Relaxed surfaces of CsPaO3 (Fd-3m)

Miller indices refer to the conventional cell with roughly a = 11.7 Å. A slab's termination, or an adsorbate's site, needn't be the most stable one. Unless it was free, the lattice is the bulk crystal's, which may come from another functional.

A (110) slab (12 Cs, 36 O and 12 Pa atoms), relaxed in r2SCAN:
60
Lattice="8.2768 0 0 0 11.7052 0 0 0 29.8229" pbc="T T F"
Cs 2.069 2.54 8.073
O 4.66 4.073 8.349
O 7.756 4.073 8.349
Pa 6.208 2.956 8.831
O 4.656 1.284 9.272
O 7.759 1.284 9.272
O 2.069 0.543 10.553
Cs 4.195 6.055 10.556
Cs 8.22 6.055 10.556
Pa 4.188 0.045 10.843
Pa 8.227 0.045 10.843
O 6.208 10.92 10.778
O 6.208 3.764 10.863
O 2.069 8.099 10.981
O 4.625 1.527 12.318
O 7.79 1.527 12.318
O 0.453 10.357 12.299
O 3.685 10.357 12.299
Cs 2.069 3.224 12.467
Pa 2.069 8.76 12.834
Pa 6.208 3.018 12.865
Cs 6.208 8.787 12.871
O 4.638 4.429 13.33
O 7.777 4.429 13.33
O 0.473 7.323 13.356
O 3.666 7.323 13.356
Cs 0.105 0.146 14.911
Cs 4.033 0.146 14.911
O 6.208 2.238 14.911
O 2.069 5.11 14.911
Pa 0.008 5.881 14.911
Pa 4.13 5.881 14.911
O 6.208 6.581 14.911
O 2.069 9.498 14.911
O 4.638 4.429 16.493
O 7.777 4.429 16.493
O 0.473 7.323 16.466
O 3.666 7.323 16.466
Pa 6.208 3.018 16.958
Pa 2.069 8.76 16.989
Cs 6.208 8.787 16.952
Cs 2.069 3.224 17.356
O 4.625 1.527 17.505
O 7.79 1.527 17.505
O 0.453 10.357 17.524
O 3.685 10.357 17.524
O 2.069 8.099 18.842
Pa 4.188 0.045 18.98
Pa 8.227 0.045 18.98
O 6.208 3.764 18.96
O 6.208 10.92 19.045
O 2.069 0.543 19.27
Cs 4.195 6.055 19.267
Cs 8.22 6.055 19.267
O 4.656 1.284 20.551
O 7.759 1.284 20.551
Pa 6.208 2.956 20.992
O 4.66 4.073 21.474
O 7.756 4.073 21.474
Cs 2.069 2.54 21.75

A (110) slab (20 Cs, 60 O and 20 Pa atoms), relaxed in r2SCAN:
100
Lattice="8.2768 0 0 0 11.7052 0 0 0 38.0997" pbc="T T F"
Cs 2.069 2.533 8.066
O 4.66 4.067 8.354
O 7.755 4.067 8.354
Pa 6.208 2.948 8.833
O 4.655 1.28 9.268
O 7.761 1.28 9.268
O 2.069 0.541 10.552
Cs 4.195 6.029 10.558
Cs 8.22 6.029 10.558
Pa 4.187 0.04 10.84
Pa 8.228 0.04 10.84
O 6.208 10.919 10.771
O 6.208 3.737 10.874
O 2.069 8.058 10.986
O 4.622 1.512 12.327
O 7.793 1.512 12.327
O 0.45 10.331 12.273
O 3.688 10.331 12.273
Cs 2.069 3.209 12.45
Pa 2.069 8.745 12.827
Cs 6.208 8.747 12.815
Pa 6.208 2.998 12.882
O 4.637 4.424 13.33
O 7.778 4.424 13.33
O 0.458 7.306 13.365
O 3.681 7.306 13.365
Cs 0.032 0.054 14.916
Cs 4.106 0.054 14.916
O 6.208 2.213 14.913
O 2.069 5.12 14.879
Pa 0.003 5.871 14.906
Pa 4.135 5.871 14.906
O 6.208 6.591 14.931
O 2.069 9.509 14.857
O 4.652 4.398 16.464
O 7.763 4.398 16.464
O 0.526 7.342 16.475
O 3.612 7.342 16.475
Cs 2.069 2.932 16.937
Pa 6.208 2.951 16.991
Pa 2.069 8.797 16.977
Cs 6.208 8.806 16.96
O 4.656 1.481 17.498
O 7.759 1.481 17.498
O 0.518 10.268 17.484
O 3.62 10.268 17.484
Pa 0.001 0.018 19.05
Pa 4.138 0.018 19.05
O 2.069 0.754 19.05
O 6.208 3.701 19.05
Cs 0.013 5.872 19.05
Cs 4.126 5.872 19.05
O 2.069 8.072 19.05
O 6.208 10.984 19.05
O 4.656 1.481 20.602
O 7.759 1.481 20.602
O 0.518 10.268 20.616
O 3.62 10.268 20.616
Pa 6.208 2.951 21.108
Pa 2.069 8.797 21.123
Cs 6.208 8.806 21.139
Cs 2.069 2.932 21.163
O 4.652 4.398 21.636
O 7.763 4.398 21.636
O 0.526 7.342 21.625
O 3.612 7.342 21.625
Cs 0.032 0.054 23.183
Cs 4.106 0.054 23.183
O 6.208 2.213 23.186
O 2.069 5.12 23.221
Pa 0.003 5.871 23.194
Pa 4.135 5.871 23.194
O 6.208 6.591 23.169
O 2.069 9.509 23.242
O 0.458 7.306 24.735
O 3.681 7.306 24.735
O 4.637 4.424 24.77
O 7.778 4.424 24.77
Pa 6.208 2.998 25.218
Pa 2.069 8.745 25.273
Cs 6.208 8.747 25.285
Cs 2.069 3.209 25.65
O 4.622 1.512 25.772
O 7.793 1.512 25.772
O 0.45 10.331 25.827
O 3.688 10.331 25.827
O 2.069 8.058 27.114
O 6.208 3.737 27.226
Pa 4.187 0.04 27.26
Pa 8.228 0.04 27.26
O 6.208 10.919 27.329
O 2.069 0.541 27.547
Cs 4.195 6.029 27.542
Cs 8.22 6.029 27.542
O 4.655 1.28 28.832
O 7.761 1.28 28.832
Pa 6.208 2.948 29.266
O 4.66 4.067 29.746
O 7.755 4.067 29.746
Cs 2.069 2.533 30.034

A (100) slab (8 Cs, 24 O and 8 Pa atoms), relaxed in r2SCAN:
40
Lattice="8.2768 0 0 0 8.2768 0 0 0 28.0852" pbc="T T F"
O 4.72 2.64 8.493
O 7.695 5.637 8.493
O 6.208 0 9.046
Cs 2.141 1.924 9.368
Cs 1.998 6.353 9.368
Pa 6.09 2.064 9.727
Pa 6.325 6.213 9.727
O 6.208 4.138 10.498
O 7.765 1.596 11.041
O 4.65 6.68 11.041
O 4.531 1.563 11.183
O 7.884 6.713 11.183
O 2.069 0 11.743
Pa 0.027 0.031 12.556
Cs 0.059 4.137 12.582
Cs 4.079 4.14 12.582
Pa 4.111 8.246 12.556
O 6.208 0 13.227
O 0.554 1.547 14.012
O 3.584 6.73 14.012
O 3.616 1.515 14.074
O 0.523 6.762 14.074
O 2.069 4.138 14.858
Pa 2.1 2.042 15.529
Cs 6.206 2.01 15.504
Pa 2.039 6.235 15.529
Cs 6.209 6.267 15.504
O 2.069 0 16.342
O 0.506 2.462 16.902
O 3.633 5.815 16.902
O 3.666 2.581 17.044
O 0.473 5.696 17.044
O 6.208 4.138 17.587
Pa 0.006 4.021 18.358
Pa 4.133 4.256 18.358
Cs 0.145 0.071 18.718
Cs 3.993 8.205 18.718
O 2.069 4.138 19.04
O 7.706 2.651 19.592
O 4.709 5.626 19.592

A (331) slab (16 Cs, 48 O and 16 Pa atoms), relaxed in r2SCAN with the first 29 atoms held:
80
Lattice="8.2768 0 0 4.1384 18.0389 0 0 0 26.7835" pbc="T T F"
O 6.208 4.514 11.542
O 3.625 11.275 11.547
O 8.791 11.275 11.547
O 2.069 1.666 12.214
Pa 4.138 0.949 12.383
Pa 8.277 0.949 12.383
Cs 6.208 9.969 12.383
Pa 10.346 9.969 12.383
O 6.208 0.233 12.551
O 3.625 8.663 13.218
O 8.791 8.663 13.218
O 6.208 15.423 13.223
O 4.652 2.73 13.561
O 7.763 2.73 13.561
Cs 2.069 4.272 13.725
Pa 6.208 4.272 13.725
Cs 4.138 13.292 13.725
Cs 8.277 13.292 13.725
O 4.652 5.814 13.89
O 7.763 5.814 13.89
O 10.346 11.16 14.228
O 4.652 17.921 14.232
O 7.763 17.921 14.232
O 6.208 8.312 14.899
Pa 4.138 7.595 15.068
Pa 8.277 7.595 15.068
Pa 6.208 16.615 15.068
Cs 10.346 16.615 15.068
O 2.069 6.879 15.237
Cs 6.208 9.265 7.558
O 3.618 8.001 8.116
O 8.797 8.001 8.116
Pa 10.346 9.15 8.38
O 3.635 10.898 8.425
O 8.78 10.898 8.425
Cs 4.122 17.8 8.488
Cs 8.293 17.8 8.488
O 4.687 4.237 8.927
O 7.728 4.237 8.927
O 6.208 16.048 9.027
Cs 2.069 3.245 9.45
O 10.346 13.184 9.507
O 6.208 11.833 9.6
Pa 4.088 12.369 9.744
Pa 8.327 12.369 9.744
Pa 6.208 3.298 9.757
O 4.634 1.764 10.457
O 7.781 1.764 10.457
O 2.069 8.861 10.561
Cs 4.169 6.596 10.745
Cs 8.246 6.596 10.745
O 4.601 14.068 10.83
O 7.814 14.068 10.83
Pa 6.208 15.703 11.02
O 4.602 17.146 11.202
O 7.813 17.146 11.202
Cs 10.346 15.619 11.255
O 6.208 3.927 15.841
O 4.536 15.075 16.101
O 7.879 15.075 16.101
O 3.904 12.311 16.32
O 8.511 12.311 16.32
O 3.526 9.452 16.363
O 8.889 9.452 16.363
Pa 10.346 10.881 16.358
Cs 4.106 1.939 16.574
Cs 8.31 1.939 16.574
O 6.208 17.637 16.691
O 4.68 6.701 16.873
O 7.735 6.701 16.873
Cs 6.208 10.123 17.406
O 10.346 14.977 17.513
Pa 6.208 5.184 17.644
Pa 3.973 13.875 17.602
Pa 8.442 13.875 17.602
O 6.208 13.594 18.108
Cs 2.069 5.782 18.232
O 10.346 12.534 18.176
O 4.66 4.188 18.371
O 7.755 4.188 18.371

A (531) slab (24 Cs, 72 O and 24 Pa atoms), relaxed in r2SCAN with the first 49 atoms held:
120
Lattice="14.3359 0 0 -2.3893 14.1354 0 0 0 28.7426" pbc="T T F"
O -0.898 5.605 12.147
O 8.066 0.762 12.389
O 0.898 11.357 12.386
Pa 0 3.635 12.514
Cs 7.168 3.635 12.514
Pa -1.195 10.702 12.514
Pa 5.973 10.702 12.514
O 6.27 6.508 12.638
O 11.049 10.048 12.642
O 0.898 1.664 12.881
O 3.881 10.951 13.133
O -1.796 12.723 13.13
O 8.964 7.874 13.382
Cs 3.584 5.452 13.503
Cs 10.752 5.452 13.503
Pa 2.389 12.52 13.503
Cs 9.557 12.52 13.503
O 12.54 3.03 13.624
O 6.575 12.317 13.877
O 0.898 14.089 13.873
O 6.27 9.24 14.126
O 10.455 0.857 14.365
O 0.898 4.396 14.368
Pa 1.195 0.202 14.492
Pa 8.363 0.202 14.492
Cs 0 7.27 14.492
Pa 7.168 7.27 14.492
O -0.898 10.143 14.617
O 3.881 13.683 14.62
O 8.066 5.299 14.859
O 13.438 0.45 15.112
O 7.761 2.223 15.108
O 1.796 11.509 15.361
Cs 4.779 2.019 15.482
Pa 11.947 2.019 15.482
Cs 3.584 9.087 15.482
Cs 10.752 9.087 15.482
O 5.372 6.665 15.603
O 1.796 1.816 15.855
O 10.455 3.589 15.852
O -0.898 12.875 16.104
O 3.287 4.491 16.343
O 8.066 8.031 16.347
Pa 1.195 3.837 16.471
Pa 8.363 3.837 16.471
Pa 0 10.904 16.471
Cs 7.168 10.904 16.471
O 13.438 3.182 16.599
O 6.27 13.778 16.595
O 11.334 12.219 8.12
O 0.661 4.2 8.28
O 11.31 3.089 8.56
Pa 13.112 3.662 8.611
Pa 11.936 10.503 8.703
Cs 9.501 5.664 8.838
Cs 7.812 11.756 8.916
O 3.704 13.837 8.936
O -1.474 8.718 8.956
O 12.515 5.629 9.129
O 3.487 3.758 9.205
Cs 1.426 12.424 9.424
Pa 2.334 5.202 9.593
O 10.17 9.959 9.642
O 9.04 0.161 9.68
O 6.803 5.346 10.047
O 0.915 6.741 9.975
O 3.914 6.518 10.288
O 8.145 7.873 10.314
O -1.401 11.334 10.383
Pa 4.884 13.936 10.501
Cs 11.783 14.068 10.546
O 13.515 2.874 10.564
Pa -1.184 7.109 10.564
Pa 6.079 7.06 10.575
O 5.58 11.865 10.832
Cs 2.484 9.111 11.032
O 11.095 7.354 11.126
O 5.435 8.936 11.191
Cs 3.512 1.733 11.284
Cs 10.642 1.818 11.33
O 1.796 4.254 11.481
Pa 9.535 8.91 11.521
O 2.96 13.503 11.679
O -0.569 8.689 11.892
O 8.085 10.472 11.878
O 0.871 8.925 16.885
O 6.339 4.056 17.103
O 0.502 5.926 17.227
O 11.426 1.118 17.385
Cs 11.952 5.615 17.416
Pa 4.766 5.691 17.486
Cs 3.577 12.383 17.506
O 10.39 8.11 17.819
O 3.23 7.207 17.935
O 8.982 5.403 17.969
O 12.335 10.204 17.971
O 0.834 11.748 18.05
Cs 11.322 13.092 17.99
O 8.595 2.306 18.139
Cs 2.669 0.534 18.258
O 1.35 3.108 18.34
Pa 9.682 0.357 18.364
Pa 8.427 7.488 18.413
O 8.67 12.588 18.354
Pa 1.087 7.491 18.499
O 6.503 6.89 18.686
O 7.786 9.614 19.059
O -1.175 7.697 19.233
O 4.496 4.866 19.26
Cs 13.21 2.494 19.393
Pa 11.52 8.989 19.391
Cs 5.955 2.643 19.565
O 6.54 12.46 19.753
Pa 8.242 11.42 19.973
O 10.409 1.006 20.068
O 10.198 10.891 20.11
O 10.016 7.813 20.242
O 1.702 8.044 20.228
Cs 9.656 3.882 20.361
Cs 4.423 7.516 20.737

A (531) slab (24 Cs, 72 O and 24 Pa atoms), relaxed in r2SCAN with the first 42 atoms held:
120
Lattice="14.3359 0 0 -2.3893 14.1354 0 0 0 28.2545" pbc="T T F"
O 5.372 9.088 12.147
O 11.049 7.316 12.15
O 1.796 4.239 12.399
Cs 3.584 1.817 12.521
Cs 10.752 1.817 12.521
Cs 2.389 8.885 12.521
Pa 9.557 8.885 12.521
O 2.983 13.531 12.642
O -0.593 8.682 12.894
O 8.066 10.454 12.891
O -0.898 5.605 13.143
O 8.066 0.762 13.385
O 0.898 11.357 13.382
Pa 0 3.635 13.51
Cs 7.168 3.635 13.51
Pa -1.195 10.702 13.51
Pa 5.973 10.702 13.51
O 6.27 6.508 13.634
O 11.049 10.048 13.638
O 0.898 1.664 13.877
O 3.881 10.951 14.129
O -1.796 12.723 14.126
O 8.964 7.874 14.378
Cs 3.584 5.452 14.499
Cs 10.752 5.452 14.499
Pa 2.389 12.52 14.499
Cs 9.557 12.52 14.499
O 12.54 3.03 14.62
O 6.575 12.317 14.873
O 0.898 14.089 14.869
O 6.27 9.24 15.121
O 10.455 0.857 15.361
O 0.898 4.396 15.364
Pa 1.195 0.202 15.488
Pa 8.363 0.202 15.488
Cs 0 7.27 15.488
Pa 7.168 7.27 15.488
O -0.898 10.143 15.613
O 3.881 13.683 15.616
O 8.066 5.299 15.855
O 13.438 0.45 16.107
O 7.761 2.223 16.104
Cs 2.215 2.251 7.763
O 5.066 2.709 7.87
Cs 0.62 8.032 8.109
O 7.888 3.713 8.4
O -0.51 10.635 8.637
Cs 8.176 8.88 8.653
O 13.6 1.786 8.898
O 3.756 5.408 8.88
Pa 8.706 2.081 9.132
O 11.109 12.067 9.113
Pa 5.514 3.964 9.235
O 0.796 4.195 9.361
O 10.552 2.932 9.588
O 5.872 7.844 9.616
Cs 4.64 10.447 9.637
Pa 12.087 10.433 9.623
Pa 13.081 3.456 9.655
Cs 9.645 5.784 9.884
O 12.728 8.29 9.871
O 4.009 13.322 9.91
O 12.495 5.324 10.201
O 9.128 0.461 10.26
O 3.813 3.42 10.441
Cs 1.18 12.339 10.416
O 7.074 2.112 10.472
Pa 2.432 5.18 10.518
Cs 8.607 12.326 10.502
O 10.124 9.783 10.607
O 6.452 5.047 10.738
O 0.882 6.835 10.797
Cs 0.134 0.011 11.282
O 8.116 7.724 11.4
O -1.42 11.309 11.445
Pa -1.18 7.065 11.546
Pa 5.965 7.118 11.483
Pa 4.794 14.036 11.539
O 3.825 6.409 11.642
O 13.368 2.824 11.696
O 5.76 12.114 11.864
O 1.894 11.526 16.331
Pa 12.001 2.015 16.477
Cs 3.548 9.086 16.461
O 5.366 6.707 16.642
Cs 10.974 8.937 16.673
O 1.82 1.819 16.845
Cs 4.748 1.775 16.856
O 10.387 3.542 16.882
O -0.992 13.034 17.133
O 3.437 4.54 17.263
Pa 8.371 3.795 17.449
O 8.006 8.043 17.422
Cs 7.218 10.934 17.445
Pa 1.182 3.817 17.461
Pa -0.027 11.022 17.526
O 13.36 3.163 17.565
O 6.202 13.735 17.615
O 0.436 5.928 18.044
O 1.023 8.847 18.005
O 6.264 4.102 18.062
O 11.377 0.961 18.385
Pa 4.784 5.604 18.368
O -1.723 10.467 18.411
Cs 3.493 12.461 18.507
Cs 10.861 12.666 18.713
O 8.978 5.313 18.892
O 3.293 6.929 19.039
O 8.684 2.202 19.066
O 0.905 11.936 19.08
Pa 9.606 0.413 19.295
O 1.645 3.421 19.3
Pa 8.307 7.244 19.372
Pa 1.115 7.366 19.389
Cs 2.085 0.483 19.547
Cs 12.09 5.055 19.496
O 6.334 6.707 19.564
O 10.035 7.944 19.586
O 7.807 12.8 19.82
O 0.017 6.796 20.808
